Relaxed crystal structures

NbPtGa (F-43m), relaxed in r2SCAN:
{"group": "F-43m", "cell": {"a": 6.027}, "sites": [["Nb", "4a", 0, 0, 0], ["Ga", "4b", 0.5, 0.5, 0.5], ["Pt", "4c", 0.25, 0.25, 0.25]]}

Pt3Ga3Si4 (Im-3m), relaxed in r2SCAN:
{"group": "Im-3m", "cell": {"a": 8.592}, "sites": [["Pt", "12e", 0.3248, 0, 0], ["Ga", "12d", 0.25, 0, 0.5], ["Si", "16f", 0.1703, 0.1703, 0.1703]]}

WPtGa4 (F222), relaxed in r2SCAN:
{"group": "F222", "cell": {"a": 8.406, "b": 4.881, "c": 8.814}, "sites": [["W", "4a", 0, 0, 0], ["Pt", "4c", 0.25, 0.25, 0.25], ["Ga", "8e", 0.3343, 0, 0], ["Ga", "8j", 0.5762, 0.25, 0.25]]}

IrPtGa3 (P-4c2), relaxed in r2SCAN:
{"group": "P-4c2", "cell": {"a": 5.78, "c": 9.498}, "sites": [["Ir", "2b", 0.5, 0.5, 0.25], ["Ir", "2c", 0, 0, 0], ["Pt", "4i", 0, 0.5, 0.1232], ["Ga", "4e", 0.171, 0.171, 0.25], ["Ga", "8j", 0.3472, 0.2192, 0.5858]]}

IrPtGa3 (Pnc2), relaxed in r2SCAN:
{"group": "Pnc2", "cell": {"a": 5.742, "b": 11.541, "c": 9.493}, "sites": [["Ir", "2a", 0, 0, 0.0455], ["Ir", "2a", 0, 0, 0.5826], ["Ir", "4c", 0.5145, 0.7525, 0.8181], ["Pt", "2b", 0.5, 0, 0.9678], ["Pt", "2b", 0.5, 0, 0.4313], ["Pt", "4c", 0.9877, 0.2464, 0.1949], ["Ga", "4c", 0.1999, 0.425, 0.2964], ["Ga", "4c", 0.8289, 0.322, 0.4441], ["Ga", "4c", 0.1475, 0.1338, 0.4067], ["Ga", "4c", 0.2886, 0.5736, 0.7223], ["Ga", "4c", 0.6579, 0.6818, 0.5709], ["Ga", "4c", 0.3548, 0.8738, 0.6211]]}

Ru3Pt3Ga10 (P-4n2), relaxed in r2SCAN:
{"group": "P-4n2", "cell": {"a": 5.833, "c": 14.349}, "sites": [["Pt", "2a", 0, 0, 0], ["Pt", "4e", 0, 0, 0.3289], ["Ru", "2d", 0, 0.5, 0.75], ["Ru", "4h", 0, 0.5, 0.0872], ["Ga", "4f", 0.165, 0.335, 0.25], ["Ga", "8i", 0.2732, 0.1473, 0.4486], ["Ga", "8i", 0.3031, 0.341, 0.6525]]}

Ta4Pt5Ga4 (P-43m), relaxed in r2SCAN:
{"group": "P-43m", "cell": {"a": 6.123}, "sites": [["Pt", "1a", 0, 0, 0], ["Pt", "3c", 0, 0.5, 0.5], ["Pt", "1b", 0.5, 0.5, 0.5], ["Ta", "4e", 0.2454, 0.2454, 0.2454], ["Ga", "4e", 0.7547, 0.7547, 0.7547]]}

PtGaSi (Cmce), relaxed in r2SCAN:
{"group": "Cmce", "cell": {"a": 11.062, "b": 5.897, "c": 5.879}, "sites": [["Pt", "8d", 0.1331, 0, 0], ["Ga", "8f", 0, 0.3484, 0.1507], ["Si", "8e", 0.25, 0.2519, 0.25]]}

TaPtGa (Cmcm), relaxed in r2SCAN:
{"group": "Cmcm", "cell": {"a": 5.23, "b": 8.805, "c": 8.138}, "sites": [["Ta", "8f", 0, 0.333, 0.0624], ["Ga", "4a", 0, 0, 0], ["Ga", "4c", 0, 0.8261, 0.25], ["Pt", "8g", 0.2535, 0.0861, 0.25]]}

TaPtGa (P63/mmc), relaxed in r2SCAN:
{"group": "P6_3/mmc", "cell": {"a": 4.396, "c": 5.637}, "sites": [["Ta", "2a", 0, 0, 0], ["Pt", "2c", "1/3", "2/3", 0.25], ["Ga", "2d", "1/3", "2/3", 0.75]]}
